Relaxed structures from a DFT study of interstitial H next to interstitial O in Al2O3 (R-3c)

They can include metastable forms and reference structures, such as a clean host or a free molecule. Learned potentials proposed many of the starting structures, and made any amorphous part.

A periodic cell (Al76HO115, charge +1), relaxed in r2SCAN:
192
Lattice="4.7594 10.9914 -4.332 7.1392 -9.6175 -4.332 -11.8986 -1.3739 -4.332" pbc="T T T"
O -0.729 -1.48 -11.93
O 1.65 0.113 -11.923
O -0.921 1.372 -11.906
Al 0.001 -0.01 -11.077
Al -0.002 -2.754 -10.593
Al -2.385 1.372 -10.587
Al 2.386 1.367 -10.585
O 0.923 -4.125 -9.753
O 3.11 -2.865 -9.76
O 0.722 -1.271 -9.767
O 5.493 -1.261 -9.752
O -1.459 -0.004 -9.75
O 3.31 -0.01 -9.76
O 5.492 1.259 -9.751
O -1.661 2.869 -9.759
O -1.641 -5.371 -9.736
O -3.834 -4.113 -9.738
O -1.648 -2.854 -9.744
O -4.032 -1.259 -9.747
O -4.033 1.261 -9.748
O 0.731 1.257 -9.75
O 3.102 2.847 -9.727
O -3.845 4.123 -9.748
O 0.917 4.114 -9.734
O -1.661 5.393 -9.748
Al -4.762 -5.471 -8.882
Al 0.008 -5.494 -8.901
Al -2.381 -1.374 -8.91
Al 2.379 -1.393 -8.937
Al 7.144 -1.355 -8.905
Al -4.763 2.746 -8.908
Al -0.017 2.737 -8.936
Al 4.763 2.737 -8.903
Al -2.386 6.878 -8.912
Al -4.76 -8.234 -8.356
Al -2.379 -4.123 -8.417
Al 2.383 -4.137 -8.43
Al -4.764 -0.002 -8.424
Al -0.004 -0.001 -8.436
Al 4.77 -0.019 -8.437
Al 9.521 0.002 -8.423
Al -2.396 4.138 -8.434
Al 2.372 4.111 -8.407
Al -4.758 8.245 -8.427
O 1.69 -0.169 -7.66
O -0.922 -9.618 -7.58
O -3.106 -8.355 -7.564
O -0.731 -6.765 -7.57
O -5.491 -6.75 -7.559
O -3.303 -5.488 -7.562
O 1.458 -5.506 -7.584
O -5.496 -4.23 -7.579
O -0.73 -4.247 -7.58
O 4.038 -4.239 -7.582
O 1.66 -2.668 -7.595
O -3.108 -2.636 -7.578
O 6.42 -2.629 -7.579
O -5.685 -1.376 -7.584
O -0.909 -1.371 -7.565
O 3.855 -1.393 -7.585
O 8.601 -1.363 -7.579
O -3.108 -0.116 -7.581
O 6.414 -0.109 -7.584
O -5.486 1.486 -7.58
O -0.77 1.524 -7.631
O 4.045 1.469 -7.591
O 8.795 1.488 -7.588
O 6.214 2.742 -7.577
O -3.308 2.756 -7.589
O -5.488 4.013 -7.582
O 4.02 3.991 -7.564
O 8.789 4.008 -7.582
O -0.736 4.063 -7.598
O -7.869 5.613 -7.581
O -3.113 5.616 -7.587
O 1.646 5.612 -7.584
O -5.683 6.872 -7.592
O -0.93 6.891 -7.586
O -3.112 8.14 -7.591
O 1.439 2.729 -7.539
Al 0.009 -2.788 -6.759
Al 2.419 1.311 -6.81
Al -2.389 1.378 -6.771
Al -7.149 -6.868 -6.74
Al -2.381 -6.867 -6.726
Al 2.376 -6.872 -6.735
Al 4.779 -2.756 -6.742
Al -4.768 -2.749 -6.743
Al 9.519 -2.733 -6.736
Al -7.124 1.387 -6.723
Al 7.14 1.374 -6.742
Al -4.761 5.501 -6.747
Al 4.762 5.472 -6.726
Al 0.003 5.563 -6.739
Al -2.377 9.618 -6.745
Al 2.379 -9.612 -6.256
Al -0.005 -5.528 -6.253
Al 4.749 -5.488 -6.254
Al -7.139 -1.372 -6.256
Al -2.395 -1.394 -6.265
Al 2.414 -1.417 -6.284
Al 7.143 -1.37 -6.255
Al -4.761 2.758 -6.263
Al -0.065 2.904 -6.327
Al -2.386 6.877 -6.263
Al 2.386 6.874 -6.252
Al 7.135 6.866 -6.255
Al -4.767 -5.496 -6.243
Al 4.753 2.74 -6.246
Al -9.489 2.774 -6.227
O 0.794 0.802 -5.831
O 3.115 -8.132 -5.417
O 0.923 -6.888 -5.411
O 5.688 -6.843 -5.39
O -1.656 -5.621 -5.406
O 3.11 -5.617 -5.415
O 7.888 -5.576 -5.358
O 0.729 -4.077 -5.404
O -8.794 -4.004 -5.424
O -4.041 -4.01 -5.413
O 5.496 -4.013 -5.414
O -1.456 -2.768 -5.412
O 3.313 -2.769 -5.418
O -6.224 -2.743 -5.421
O 0.767 -1.644 -5.433
O -8.806 -1.474 -5.437
O -4.038 -1.489 -5.418
O 5.491 -1.489 -5.416
O -6.413 0.11 -5.412
O -1.673 0.088 -5.382
O 3.105 0.11 -5.417
O -8.585 1.384 -5.393
O -3.851 1.367 -5.426
O 5.675 1.371 -5.413
O -6.405 2.639 -5.411
O 3.081 2.613 -5.399
O -1.683 2.651 -5.438
O -4.03 4.235 -5.417
O 5.481 4.225 -5.409
O 0.729 4.329 -5.428
O -1.463 5.513 -5.413
O 3.303 5.499 -5.408
O 0.732 6.801 -5.421
O 5.486 6.756 -5.414
O 3.114 8.365 -5.423
O 0.933 9.631 -5.417
O 0.762 1.954 -4.952
Al 4.76 -8.237 -4.571
Al -2.397 -4.136 -4.576
Al 2.39 -4.144 -4.575
Al -0.042 -0.3 -4.631
Al -9.512 0.008 -4.565
Al -4.777 -0.012 -4.577
Al 4.763 -0.009 -4.583
Al -2.384 4.14 -4.572
Al 2.377 4.15 -4.562
Al 4.76 8.241 -4.575
Al 2.377 -6.88 -4.085
Al 0.008 -2.865 -4.09
Al 4.754 -2.75 -4.093
Al -4.76 -2.741 -4.096
Al -7.138 1.376 -4.081
Al -2.467 1.382 -4.127
Al 0.007 5.521 -4.092
Al 4.763 5.502 -4.083
Al 2.432 1.424 -4.013
H -0.178 1.711 -4.014
O 3.835 -4.125 -3.252
O -3.106 -2.858 -3.256
O -5.486 -1.261 -3.252
O -0.723 -1.298 -3.256
O 4.018 -1.257 -3.261
O -3.301 0.001 -3.252
O 1.405 0.02 -3.3
O -5.485 1.261 -3.25
O -3.114 2.864 -3.252
O 1.65 -5.397 -3.241
O -0.93 -4.155 -3.236
O 1.649 -2.874 -3.249
O 4.046 1.27 -3.23
O -0.781 1.359 -3.233
O -0.903 4.127 -3.242
O 3.847 4.129 -3.242
O 1.655 5.405 -3.241
O 1.68 2.909 -3.138
Al -2.389 -1.379 -2.408
Al 2.377 -1.381 -2.419
Al 0.024 2.862 -2.265
Al 0.026 -0.003 -1.898
O 0.926 -1.374 -1.098
O -1.635 -0.087 -1.117
O 0.725 1.499 -1.077

A periodic cell (Al76HO115, charge -1), relaxed in r2SCAN:
192
Lattice="4.7594 10.9914 -4.332 7.1392 -9.6175 -4.332 -11.8986 -1.3739 -4.332" pbc="T T T"
O -0.729 -1.492 -11.926
O 1.647 0.115 -11.898
O -0.923 1.373 -11.879
Al -0.013 -0.027 -10.993
Al -0.003 -2.76 -10.603
Al -2.385 1.371 -10.577
Al 2.383 1.358 -10.575
O 0.93 -4.137 -9.761
O 3.139 -2.902 -9.788
O 0.74 -1.311 -9.803
O 5.519 -1.279 -9.765
O -1.483 -0.016 -9.788
O 3.358 -0.033 -9.816
O -1.682 2.913 -9.807
O -3.863 4.135 -9.751
O -1.665 5.407 -9.752
O -1.64 -5.366 -9.728
O -3.835 -4.108 -9.732
O -1.648 -2.856 -9.74
O -4.036 -1.255 -9.74
O -4.048 1.265 -9.743
O 0.744 1.252 -9.694
O 5.504 1.254 -9.748
O 3.112 2.848 -9.735
O 0.916 4.126 -9.746
Al 2.398 -1.44 -9.047
Al -4.759 -5.47 -8.874
Al 0.009 -5.491 -8.897
Al 7.157 -1.379 -8.905
Al -2.348 -1.343 -8.912
Al 4.764 2.728 -8.9
Al -4.778 2.753 -8.909
Al -0.053 2.766 -8.929
Al -2.391 6.876 -8.914
Al 2.399 -4.163 -8.432
Al -2.376 -4.106 -8.415
Al -4.772 -0.008 -8.423
Al 4.772 -0.041 -8.44
Al 9.525 0.013 -8.424
Al -2.387 4.125 -8.43
Al 2.369 4.112 -8.414
Al -4.77 8.254 -8.43
Al -4.767 -8.239 -8.336
Al 0.096 0.103 -8.173
O 1.919 -0.28 -7.817
O -0.988 1.602 -7.806
O -0.917 -9.616 -7.581
O -0.731 -6.758 -7.567
O -5.488 -6.73 -7.552
O -3.296 -5.475 -7.559
O 1.458 -5.517 -7.583
O 4.05 -4.257 -7.582
O -5.494 -4.218 -7.578
O -0.725 -4.24 -7.581
O 1.676 -2.711 -7.608
O -3.1 -2.627 -7.574
O 6.448 -2.647 -7.572
O 3.945 -1.454 -7.599
O -5.696 -1.373 -7.579
O -0.895 -1.362 -7.567
O 8.606 -1.359 -7.576
O -3.128 -0.12 -7.572
O 6.418 -0.115 -7.582
O -5.501 1.481 -7.58
O 4.037 1.463 -7.594
O 8.773 1.493 -7.59
O 1.453 2.749 -7.587
O 6.205 2.744 -7.579
O -3.356 2.778 -7.585
O -5.507 4.016 -7.585
O -0.735 4.033 -7.596
O 4.015 3.995 -7.566
O 8.769 4.011 -7.579
O -7.873 5.611 -7.58
O -3.108 5.604 -7.594
O 1.655 5.608 -7.584
O -5.674 6.858 -7.608
O -0.914 6.862 -7.582
O -3.103 8.125 -7.602
O -3.108 -8.352 -7.544
Al 2.362 1.256 -6.866
Al 0.028 -2.778 -6.755
Al -2.435 1.4 -6.767
Al -4.757 5.49 -6.76
Al -2.371 9.611 -6.757
Al -7.158 -6.861 -6.745
Al -2.382 -6.863 -6.723
Al 2.379 -6.88 -6.734
Al 4.81 -2.784 -6.741
Al -4.759 -2.736 -6.741
Al 9.517 -2.728 -6.735
Al -7.136 1.384 -6.724
Al 7.13 1.379 -6.742
Al 0.01 5.47 -6.734
Al 4.753 5.488 -6.738
O 0.6 0.757 -6.487
Al 2.45 -1.436 -6.363
Al 2.387 -9.625 -6.253
Al -7.142 -1.372 -6.257
Al -2.38 -1.374 -6.255
Al 0.017 2.646 -6.269
Al -4.773 2.754 -6.259
Al -2.347 6.854 -6.275
Al 2.379 6.868 -6.257
Al 7.125 6.877 -6.261
Al -4.769 -5.486 -6.241
Al -0.001 -5.514 -6.249
Al 4.747 -5.498 -6.246
Al 7.143 -1.361 -6.25
Al 4.709 2.735 -6.244
Al -9.492 2.778 -6.201
O 0.793 -1.59 -5.456
O 3.113 -8.132 -5.418
O 0.919 -6.885 -5.409
O -1.651 -5.615 -5.407
O 3.098 -5.61 -5.413
O -8.797 -4.001 -5.43
O -4.031 -4.006 -5.411
O 0.724 -4.048 -5.412
O 5.5 -4.01 -5.409
O -1.452 -2.752 -5.418
O 3.32 -2.77 -5.425
O -6.22 -2.745 -5.419
O -8.795 -1.473 -5.417
O -4.032 -1.487 -5.415
O 5.49 -1.481 -5.405
O -6.41 0.11 -5.414
O -1.668 0.116 -5.394
O 3.037 0.112 -5.443
O -8.576 1.387 -5.37
O -3.855 1.373 -5.417
O 5.651 1.369 -5.415
O -6.409 2.639 -5.406
O -1.671 2.623 -5.426
O 3.035 2.608 -5.388
O -4.026 4.221 -5.414
O 5.467 4.223 -5.416
O 0.734 4.252 -5.42
O -1.452 5.487 -5.407
O 3.297 5.494 -5.41
O 0.737 6.763 -5.416
O 5.477 6.76 -5.42
O 3.11 8.352 -5.425
O 0.926 9.612 -5.419
O 5.673 -6.809 -5.323
O 7.885 -5.569 -5.336
Al 0.117 -0.015 -4.913
O 0.67 1.808 -4.697
Al 4.762 -8.241 -4.559
Al -2.376 -4.123 -4.571
Al 2.371 -4.123 -4.578
Al -9.523 0.005 -4.553
Al -4.765 -0.005 -4.574
Al 4.716 0 -4.588
Al -2.366 4.106 -4.572
Al 4.756 8.26 -4.583
Al 2.367 4.136 -4.542
Al 2.371 -6.875 -4.085
Al -4.757 -2.755 -4.089
Al -0.007 -2.738 -4.089
Al 4.751 -2.74 -4.095
Al -7.141 1.374 -4.078
Al -2.393 1.362 -4.071
Al 0.016 5.489 -4.092
Al 4.75 5.506 -4.091
Al 2.371 1.445 -3.984
H -0.001 1.887 -3.968
O 3.83 -4.117 -3.256
O -3.106 -2.86 -3.253
O 1.644 -2.863 -3.253
O -5.487 -1.269 -3.258
O 4.012 -1.252 -3.261
O -0.731 -1.244 -3.273
O 1.449 0.003 -3.263
O 1.641 -5.389 -3.248
O -0.922 -4.126 -3.25
O -3.315 -0.009 -3.248
O -5.491 1.257 -3.245
O 4.028 1.271 -3.236
O -3.12 2.862 -3.245
O -0.9 4.12 -3.22
O 3.859 4.139 -3.237
O 1.659 5.413 -3.236
O 1.723 2.943 -3.058
O -0.873 1.367 -3.027
Al -2.366 -1.375 -2.416
Al 2.358 -1.366 -2.415
Al 0.008 2.832 -2.234
Al -0.02 0.02 -1.978
O 0.915 -1.359 -1.097
O -1.655 -0.117 -1.067
O 0.724 1.5 -1.04
